Relaxed structures from a DFT study of HF adsorbed on amorphous Al2O3 with 7.2 F per nm²

They can include metastable forms and reference structures, such as a clean host or a free molecule. Learned potentials proposed many of the starting structures, and made any amorphous part.

A slab (Al36F9H7O53), relaxed in r2SCAN+rVV10 with the first 52 atoms held:
105
Lattice="10.3634 0 0 -0.0736 10.699 0 0 0 28" pbc="T T F"
H 0.559 4.656 5
H 9.607 0.713 5.199
H 5.632 10.403 5.731
O 0.467 5.129 5.829
O 9.748 10.666 5.761
H 9.216 6.821 6.071
O 5.081 10.394 6.52
H 5.85 3.325 6.611
H 1.074 0.032 6.696
O 8.667 6.339 6.703
O 9.895 2.857 6.856
O 7.309 9.059 6.923
O 7.394 1.112 7.008
O 5.21 2.731 7.013
O 2.407 3.369 7.13
Al 9.449 4.684 7.081
Al 1.776 5.05 7.104
O 2.843 6.349 7.106
Al 8.641 10.293 7.097
O 1.708 0.529 7.281
Al 1.059 2.227 7.485
Al 5.694 1.061 7.626
O 7.882 4.029 7.639
O 9.609 8.793 7.656
Al 8.473 2.212 7.85
Al 5.698 9.097 7.78
Al 8.071 7.673 7.858
O 3.776 9.044 8.201
Al 3.864 3.176 8.336
O 0.419 4.942 8.326
O 9.387 0.712 8.424
Al 3.141 7.388 8.432
O 4.031 1.361 8.509
O 6.329 7.542 8.528
Al 2.936 10.63 8.5
O 5.972 10.427 8.972
Al 6.879 4.149 9.114
O 0.801 2.328 9.245
O 5.134 4.168 9.174
Al 10.305 8.272 9.16
O 1.593 7.613 9.329
O 9.011 7.104 9.36
O 7.605 2.534 9.503
O 2.728 4.054 9.619
Al 0.226 0.58 9.739
O 4.096 6.629 9.674
Al 0.954 4.024 9.782
O 1.936 10.629 9.955
O 7.274 5.504 10.122
Al 5.875 6.843 10.183
O 9.971 9.604 10.252
Al 4.009 4.947 10.604
Al 8.873 5.954 10.699
Al 5.902 10.083 10.686
O 10.063 4.617 10.864
Al 8.135 1.833 11.031
Al 1.978 7.246 11.044
O 9.808 1.25 11.243
O 6.352 8.361 11.218
O 7.028 0.546 11.481
O 2.479 5.637 11.517
O 5.216 5.712 11.648
O 0.301 7.451 11.658
Al 2.6 10.425 11.697
O 4.47 10.536 11.669
Al 10.075 9.145 11.909
O 2.757 8.535 11.982
O 8.048 3.239 12.075
O 5.243 2.456 12.308
O 2.315 1.419 12.352
O 8.624 5.938 12.499
O 0.884 10.195 12.61
Al 9.561 4.298 12.658
Al 0.455 1.218 12.775
Al 5.738 0.685 12.939
F 0.434 3.011 12.854
Al 7.058 8.416 12.958
O 8.846 8.545 12.987
Al 3.634 2.327 13.062
Al 6.662 3.152 13.179
Al 2.275 5.232 13.257
Al 5.143 5.912 13.393
Al 9.963 6.951 13.356
O 3.276 3.905 13.531
O 0.568 5.438 13.453
Al 2.764 8.135 13.727
O 6.624 9.955 13.663
O 3.479 6.522 13.851
O 6.495 7.015 13.864
O 6.185 4.608 13.998
F 4.295 1.034 14.075
O 9.503 1.214 14.121
O 6.855 1.677 14.098
F 1.062 7.875 14.158
O 8.785 4.101 14.292
Al 7.674 5.585 14.413
Al 7.916 0.337 14.504
F 3.434 9.329 14.617
F 9 6.722 14.869
Al 9.49 2.734 15.164
F 0.712 2.916 15.607
F 8.107 10.457 16.023
F 7.48 5.118 16.251
H 7.834 4.171 16.426
F 8.409 2.917 16.504

A slab (Al36F9H7O53), relaxed in r2SCAN+rVV10 with the first 52 atoms held:
105
Lattice="10.3634 0 0 -0.0736 10.699 0 0 0 28" pbc="T T F"
H 0.559 4.656 5
H 9.607 0.713 5.199
H 5.632 10.403 5.731
O 0.467 5.129 5.829
O 9.748 10.666 5.761
H 9.216 6.821 6.071
O 5.081 10.394 6.52
H 5.85 3.325 6.611
H 1.074 0.032 6.696
O 8.667 6.339 6.703
O 9.895 2.857 6.856
O 7.309 9.059 6.923
O 7.394 1.112 7.008
O 5.21 2.731 7.013
O 2.407 3.369 7.13
Al 9.449 4.684 7.081
Al 1.776 5.05 7.104
O 2.843 6.349 7.106
Al 8.641 10.293 7.097
O 1.708 0.529 7.281
Al 1.059 2.227 7.485
Al 5.694 1.061 7.626
O 7.882 4.029 7.639
O 9.609 8.793 7.656
Al 8.473 2.212 7.85
Al 5.698 9.097 7.78
Al 8.071 7.673 7.858
O 3.776 9.044 8.201
Al 3.864 3.176 8.336
O 0.419 4.942 8.326
O 9.387 0.712 8.424
Al 3.141 7.388 8.432
O 4.031 1.361 8.509
O 6.329 7.542 8.528
Al 2.936 10.63 8.5
O 5.972 10.427 8.972
Al 6.879 4.149 9.114
O 0.801 2.328 9.245
O 5.134 4.168 9.174
Al 10.305 8.272 9.16
O 1.593 7.613 9.329
O 9.011 7.104 9.36
O 7.605 2.534 9.503
O 2.728 4.054 9.619
Al 0.226 0.58 9.739
O 4.096 6.629 9.674
Al 0.954 4.024 9.782
O 1.936 10.629 9.955
O 7.274 5.504 10.122
Al 5.875 6.843 10.183
O 9.971 9.604 10.252
Al 4.009 4.947 10.604
Al 8.882 5.937 10.679
Al 5.914 10.08 10.68
O 10.057 4.592 10.868
Al 8.146 1.819 11.029
Al 1.977 7.234 11.044
O 9.836 1.275 11.232
O 6.353 8.369 11.206
O 7.088 0.492 11.478
O 2.465 5.65 11.544
O 5.242 5.711 11.614
O 0.289 7.438 11.646
Al 2.62 10.408 11.684
O 4.491 10.543 11.671
Al 10.068 9.137 11.904
O 2.766 8.531 11.967
O 8.106 3.211 12.107
O 2.345 1.421 12.321
O 5.381 2.406 12.26
O 8.607 5.889 12.49
O 0.906 10.177 12.583
Al 0.489 1.195 12.741
Al 9.596 4.259 12.666
Al 3.733 2.328 12.905
F 0.49 2.999 12.946
Al 5.811 0.661 12.954
Al 7.042 8.449 12.952
O 8.837 8.493 12.957
Al 6.724 3.117 13.225
O 3.486 3.985 13.188
Al 9.974 6.954 13.346
Al 2.281 5.209 13.353
O 0.529 5.415 13.404
Al 5.085 5.84 13.35
Al 2.775 8.137 13.709
O 6.626 9.956 13.709
O 6.459 6.996 13.76
O 3.49 6.538 13.857
F 4.323 1.103 14.042
O 6.206 4.6 14.008
O 9.575 1.169 14.061
O 6.911 1.637 14.115
Al 7.677 5.638 14.093
F 1.066 7.842 14.145
O 8.718 4.078 14.355
F 3.384 9.376 14.587
Al 7.982 0.321 14.65
F 8.937 6.663 14.844
Al 9.378 2.627 15.114
F 2.132 4.751 15.3
H 1.431 4.092 15.537
F 8.371 9.861 15.74
F 0.513 3.077 15.794
F 8.387 1.819 16.215

A slab (Al36F9H7O53), relaxed in r2SCAN+rVV10 with the first 52 atoms held:
105
Lattice="10.3634 0 0 -0.0736 10.699 0 0 0 28" pbc="T T F"
H 0.559 4.656 5
H 9.607 0.713 5.199
H 5.632 10.403 5.731
O 0.467 5.129 5.829
O 9.748 10.666 5.761
H 9.216 6.821 6.071
O 5.081 10.394 6.52
H 5.85 3.325 6.611
H 1.074 0.032 6.696
O 8.667 6.339 6.703
O 9.895 2.857 6.856
O 7.309 9.059 6.923
O 7.394 1.112 7.008
O 5.21 2.731 7.013
O 2.407 3.369 7.13
Al 9.449 4.684 7.081
Al 1.776 5.05 7.104
O 2.843 6.349 7.106
Al 8.641 10.293 7.097
O 1.708 0.529 7.281
Al 1.059 2.227 7.485
Al 5.694 1.061 7.626
O 7.882 4.029 7.639
O 9.609 8.793 7.656
Al 8.473 2.212 7.85
Al 5.698 9.097 7.78
Al 8.071 7.673 7.858
O 3.776 9.044 8.201
Al 3.864 3.176 8.336
O 0.419 4.942 8.326
O 9.387 0.712 8.424
Al 3.141 7.388 8.432
O 4.031 1.361 8.509
O 6.329 7.542 8.528
Al 2.936 10.63 8.5
O 5.972 10.427 8.972
Al 6.879 4.149 9.114
O 0.801 2.328 9.245
O 5.134 4.168 9.174
Al 10.305 8.272 9.16
O 1.593 7.613 9.329
O 9.011 7.104 9.36
O 7.605 2.534 9.503
O 2.728 4.054 9.619
Al 0.226 0.58 9.739
O 4.096 6.629 9.674
Al 0.954 4.024 9.782
O 1.936 10.629 9.955
O 7.274 5.504 10.122
Al 5.875 6.843 10.183
O 9.971 9.604 10.252
Al 4.009 4.947 10.604
Al 8.89 5.922 10.699
Al 5.896 10.104 10.681
O 10.076 4.575 10.918
Al 8.128 1.853 11.048
Al 1.995 7.231 11.038
O 9.815 1.276 11.232
O 6.343 8.398 11.207
O 7.017 0.571 11.472
O 2.473 5.618 11.536
O 5.205 5.732 11.644
O 0.314 7.426 11.661
Al 2.632 10.421 11.668
O 4.468 10.577 11.652
Al 10.084 9.133 11.902
O 2.803 8.51 11.96
O 8.047 3.243 12.122
O 2.304 1.446 12.302
O 5.23 2.538 12.316
O 8.595 5.916 12.503
O 0.97 10.149 12.543
Al 0.497 1.17 12.706
Al 9.533 4.232 12.781
Al 5.762 0.729 12.938
O 8.838 8.51 12.937
Al 3.62 2.348 13.044
Al 7.048 8.553 12.96
F 0.283 2.879 13.125
Al 6.646 3.225 13.237
Al 2.23 5.225 13.28
Al 5.078 6 13.375
Al 9.944 6.954 13.353
O 0.512 5.408 13.487
O 3.171 3.873 13.594
Al 2.722 8.159 13.709
O 6.583 10.039 13.712
O 6.437 7.114 13.775
O 3.419 6.539 13.861
O 9.594 0.615 13.971
F 4.276 1.054 14.047
O 6.115 4.714 14.013
O 6.834 1.724 14.073
Al 7.615 5.734 14.145
F 1.018 7.879 14.151
O 8.574 4.197 14.371
H 9.947 10.647 14.531
F 3.324 9.375 14.618
Al 7.875 0.483 14.755
F 8.912 6.755 14.848
F 8.2 9.972 15.833
F 8.4 1.848 16.006
Al 8.957 3.498 15.959
F 0.234 3.427 16.147
F 8.018 4.449 16.944
